Relaxed point defects in Hf2Sn3O10 (Pmn21)

Each is one defect in a periodic cell, named by the atoms that it adds and removes. Nearby atoms may have rearranged, and its site needn't be the most stable one. Unless it was free, the lattice is the bulk crystal's, which may come from another functional.

Sn in place of one O atom (Hf24O119Sn37, charge -2), loosely relaxed in r2SCAN:
180
Lattice="0 0 9.5881 9.6245 0 0 0 23.9554 0" pbc="T T T"
Hf 0.002 3.583 0.009
Hf 3.214 3.581 0.013
Hf 6.419 3.583 0.009
Sn 3.187 13.209 0.002
Sn 3.212 17.988 0.014
Sn 6.405 17.982 0.02
Sn 9.617 18.006 0.009
O 8.082 12.359 0.718
O 1.448 12.422 0.802
O 1.605 2.638 0.926
O 4.816 2.632 0.922
O 8.025 2.638 0.926
O 1.645 7.344 0.896
O 7.989 7.339 0.888
O 4.816 7.377 0.911
O 4.797 12.28 0.945
O 1.586 17.049 0.909
O 8.027 17.041 0.918
O 4.806 17.066 0.926
O 1.604 21.842 0.913
O 4.812 21.841 0.913
O 8.021 21.841 0.913
O 3.209 0.259 1.45
O 6.419 0.259 1.45
O 6.386 9.791 1.447
O 3.203 14.717 1.43
O 6.41 14.704 1.442
O 0.001 0.257 1.451
O 0.007 5.014 1.476
O 3.22 4.997 1.49
O 6.414 4.995 1.49
O 0.005 9.569 1.475
O 3.278 9.779 1.453
O 3.202 19.45 1.466
O 6.419 19.448 1.467
O 9.622 19.454 1.463
O 9.613 14.545 1.582
Hf 1.606 1.19 2.394
Hf 4.814 1.188 2.393
Hf 8.022 1.19 2.394
Sn 1.615 5.974 2.407
Sn 4.819 5.98 2.405
Sn 8.021 5.972 2.401
Sn 7.988 10.604 2.383
Sn 4.834 10.786 2.42
Sn 4.808 15.588 2.385
Sn 7.972 15.641 2.437
Sn 1.641 15.662 2.424
Hf 1.605 20.386 2.385
Hf 4.811 20.377 2.381
Hf 8.017 20.386 2.385
Sn 1.697 10.509 2.475
Sn 0.101 12.634 2.642
O 0.002 2.105 3.327
O 3.211 2.107 3.324
O 6.418 2.105 3.325
O 6.423 6.865 3.348
O 3.241 16.64 3.272
O 6.373 16.641 3.269
O 9.62 16.594 3.285
O -0.001 21.317 3.31
O 3.208 21.324 3.302
O 6.415 21.324 3.302
O 0.002 6.844 3.358
O 3.22 6.848 3.363
O 3.339 11.668 3.421
O 6.352 11.681 3.391
O 1.607 4.49 3.847
O 8.023 4.492 3.847
O 4.815 9.216 3.848
O 1.605 23.686 3.85
O 4.818 4.495 3.852
O 1.634 9.106 3.935
O 8.032 9.188 3.908
O 1.73 14.231 3.85
O 4.811 14.181 3.872
O 7.902 14.27 3.921
O 1.609 18.965 3.866
O 4.809 18.994 3.889
O 8.012 18.966 3.866
O 4.813 23.687 3.852
O 8.021 23.686 3.851
Hf 0.003 3.59 4.784
Hf 3.214 3.592 4.781
Hf 6.418 3.589 4.782
Sn 6.409 8.341 4.812
Sn 3.237 13.194 4.787
Sn 6.388 13.199 4.784
Sn 3.218 18.003 4.788
Sn 6.398 18.005 4.784
Sn 9.621 18.018 4.767
Hf 0.001 22.76 4.79
Hf 3.21 22.757 4.791
Hf 6.416 22.757 4.791
Sn -0.001 8.275 4.853
Sn 3.248 8.299 4.851
Sn 9.61 13.21 5.194
O 1.608 2.646 5.709
O 4.814 2.638 5.704
O 8.024 2.643 5.707
O 4.836 7.354 5.736
O 1.595 17.097 5.685
O 4.807 17.086 5.713
O 8.017 17.104 5.684
O 1.604 21.834 5.719
O 4.812 21.834 5.719
O 8.021 21.835 5.719
O 1.619 7.356 5.773
O 8.005 7.367 5.758
O 1.715 12.274 5.848
O 4.811 12.333 5.824
O 7.903 12.26 5.839
O 0.002 0.264 6.244
O 3.209 0.264 6.244
O 6.418 0.264 6.244
O 9.623 9.812 6.236
O 3.191 14.733 6.23
O 6.411 14.728 6.241
O 0.002 4.994 6.277
O 3.22 4.989 6.282
O 6.417 4.984 6.285
O 3.237 9.796 6.274
O 6.38 9.8 6.269
O 3.204 19.45 6.258
O 6.416 19.451 6.255
O 9.623 19.452 6.251
O 9.615 14.768 6.395
Hf 1.607 1.206 7.179
Hf 4.814 1.205 7.179
Hf 8.022 1.205 7.179
Sn 1.615 5.936 7.214
Sn 4.819 5.949 7.214
Sn 8.017 5.943 7.207
Sn 1.63 10.708 7.194
Sn 7.981 10.708 7.196
Sn 4.803 10.795 7.214
Sn 4.802 15.586 7.161
Sn 1.638 15.715 7.187
Sn 7.964 15.724 7.179
Hf 1.604 20.366 7.189
Hf 4.812 20.361 7.192
Hf 8.018 20.365 7.188
O 9.62 11.738 7.956
O 0.002 2.114 8.12
O 3.211 2.112 8.121
O 6.418 2.112 8.12
O 0.002 6.835 8.132
O 3.219 6.858 8.131
O 6.417 6.857 8.134
O 3.238 16.622 8.088
O 6.364 16.628 8.085
O 9.616 16.639 8.092
O 3.206 21.317 8.1
O 6.417 21.317 8.1
O 9.623 21.307 8.108
O 3.188 11.658 8.204
O 6.405 11.667 8.171
O 1.605 9.232 8.633
O 8.027 9.236 8.634
O 4.816 9.254 8.634
O 4.793 14.142 8.638
O 1.638 14.252 8.597
O 7.95 14.28 8.598
O 1.604 23.694 8.635
O 4.813 23.694 8.636
O 8.022 23.694 8.635
O 1.61 4.482 8.657
O 4.815 4.485 8.66
O 8.022 4.485 8.656
O 1.609 18.957 8.684
O 4.811 18.978 8.699
O 8.005 18.955 8.684
Sn 9.59 13.291 9.254
Sn 0.004 8.28 9.567
Sn 3.222 8.339 9.569
Sn 6.411 8.339 9.571
Sn 6.396 13.211 9.571
Hf 0.001 22.767 9.569
Hf 3.209 22.766 9.569
Hf 6.417 22.766 9.569

Sn in place of one O atom (Hf24O119Sn37, charge +3, atomic moments summing to 0.8 μB), loosely relaxed in r2SCAN:
180
Lattice="0 0 9.5881 9.6245 0 0 0 23.9554 0" pbc="T T T"
Hf 0 3.441 0.024
Sn 6.408 8.424 0.001
Sn 3.223 13.236 0.008
Sn 6.402 13.236 0.009
Sn 0 13.278 0.005
Sn 0 17.932 0.005
Sn 3.209 17.932 0.004
Sn 6.415 17.932 0.004
O 4.811 2.632 0.914
O 1.544 7.481 0.916
O 8.087 7.481 0.928
O 1.593 12.261 0.895
O 4.812 12.277 0.935
O 8.031 12.26 0.896
O 1.604 17.007 0.934
O 4.812 17.004 0.933
O 8.02 17.007 0.934
O 1.6 21.825 0.935
O 4.811 21.819 0.932
O 8.023 21.825 0.935
O 1.629 2.675 0.964
O 7.993 2.676 0.965
O 4.812 7.515 0.955
O -0.001 0.29 1.413
O 3.207 0.26 1.435
O 6.416 0.261 1.435
O 6.338 5.049 1.409
O 3.28 5.051 1.413
O 3.194 9.901 1.442
O 6.433 9.9 1.445
O -0.001 19.401 1.439
O 3.207 19.401 1.438
O 6.416 19.401 1.438
O 9.623 5.062 1.482
O 0 14.648 1.496
O 3.203 14.635 1.495
O 6.42 14.635 1.495
O 0.002 9.723 1.612
Sn 1.693 5.859 2.286
Sn 7.927 5.851 2.281
Hf 1.609 1.131 2.4
Hf 4.812 1.136 2.399
Hf 8.015 1.131 2.401
Sn 4.811 6.034 2.405
Sn 4.813 10.813 2.368
Sn 1.663 10.939 2.411
Sn 7.964 10.938 2.412
Sn 1.607 15.592 2.412
Sn 4.812 15.582 2.405
Sn 8.017 15.592 2.412
Hf 1.604 20.314 2.378
Hf 4.812 20.313 2.377
Hf 8.02 20.314 2.377
Sn 0.005 8.23 3.124
O 0 2.124 3.326
O 3.205 2.119 3.32
O 6.419 2.119 3.321
O 3.17 6.961 3.278
O 6.458 6.96 3.272
O 0.001 11.74 3.315
O 0 16.483 3.345
O 3.21 16.49 3.337
O 6.415 16.49 3.337
O -0.001 21.244 3.318
O 3.208 21.243 3.316
O 6.416 21.243 3.316
O 3.251 11.743 3.356
O 6.375 11.742 3.357
O 4.813 4.569 3.85
O 1.638 9.338 3.767
O 4.813 9.33 3.828
O 7.992 9.335 3.766
O 1.61 14.094 3.846
O 8.015 14.094 3.846
O 1.602 23.646 3.837
O 4.812 23.648 3.837
O 8.022 23.647 3.838
O 1.587 4.591 3.863
O 8.038 4.594 3.863
O 4.813 14.129 3.876
O 1.604 18.864 3.852
O 4.812 18.865 3.853
O 8.02 18.864 3.852
Hf 0 3.549 4.774
Hf 3.225 3.562 4.767
Hf 6.399 3.561 4.768
Sn 3.229 8.426 4.772
Sn 6.397 8.426 4.769
Sn 0 13.235 4.796
Sn 3.22 13.23 4.81
Sn 6.405 13.23 4.81
Sn 0 17.946 4.796
Sn 3.209 17.944 4.796
Sn 6.415 17.944 4.796
Hf -0.001 22.684 4.781
Hf 3.208 22.687 4.777
Hf 6.415 22.686 4.777
O 4.812 2.647 5.678
O 1.604 2.707 5.726
O 8.02 2.707 5.726
O 4.814 7.47 5.712
O 1.602 12.279 5.712
O 4.812 12.26 5.727
O 8.022 12.278 5.712
O 1.603 17.015 5.722
O 4.812 17.017 5.724
O 8.021 17.015 5.722
O 1.604 21.809 5.735
O 4.811 21.809 5.734
O 8.019 21.809 5.735
O 1.826 7.329 5.806
O 7.794 7.329 5.81
Sn 9.622 8.125 5.924
O 0 0.272 6.197
O 3.205 0.26 6.206
O 6.418 0.26 6.205
O 3.164 9.887 6.248
O 6.462 9.887 6.247
O -0.001 19.404 6.241
O 3.207 19.404 6.24
O 6.416 19.405 6.24
O 3.271 4.993 6.298
O 6.354 4.991 6.3
O 0 5.102 6.27
O 0 14.642 6.278
O 3.207 14.643 6.281
O 6.416 14.643 6.281
O 0 10.013 6.395
Hf 8.017 1.134 7.15
Hf 1.607 1.135 7.151
Hf 4.811 1.138 7.153
Sn 1.691 5.825 7.236
Sn 7.935 5.825 7.238
Sn 4.813 6.019 7.223
Sn 4.813 10.789 7.156
Sn 1.642 10.95 7.25
Sn 1.605 15.593 7.19
Sn 4.812 15.592 7.193
Sn 8.019 15.593 7.19
Hf 1.604 20.311 7.189
Hf 4.812 20.312 7.188
Hf 8.019 20.312 7.189
Sn 7.984 10.949 7.25
O 0.001 7.129 7.845
O -0.001 2.098 8.114
O 3.203 2.111 8.087
O 6.421 2.11 8.085
O 0 16.478 8.135
O 3.207 16.495 8.123
O 6.417 16.495 8.122
O 3.207 21.249 8.121
O 6.416 21.249 8.121
O 0 21.253 8.119
O 3.199 6.897 8.191
O 6.428 6.893 8.198
O 3.259 11.74 8.152
O 6.367 11.74 8.153
O 0 11.781 8.182
O 4.811 4.509 8.646
O 4.814 9.31 8.615
O 1.61 9.365 8.638
O 8.017 9.361 8.641
O 1.62 14.115 8.647
O 8.005 14.114 8.648
O 1.606 23.667 8.617
O 4.812 23.668 8.62
O 8.018 23.666 8.616
O 1.563 4.522 8.727
O 8.06 4.522 8.729
O 4.813 14.139 8.665
O 1.602 18.856 8.653
O 4.812 18.859 8.654
O 8.021 18.856 8.653
Sn 0.002 8.45 9.478
Hf 3.236 3.514 9.554
Hf 6.386 3.511 9.551
Sn 3.218 8.425 9.586
Hf -0.001 22.715 9.568
Hf 3.208 22.712 9.571
Hf 6.415 22.712 9.571
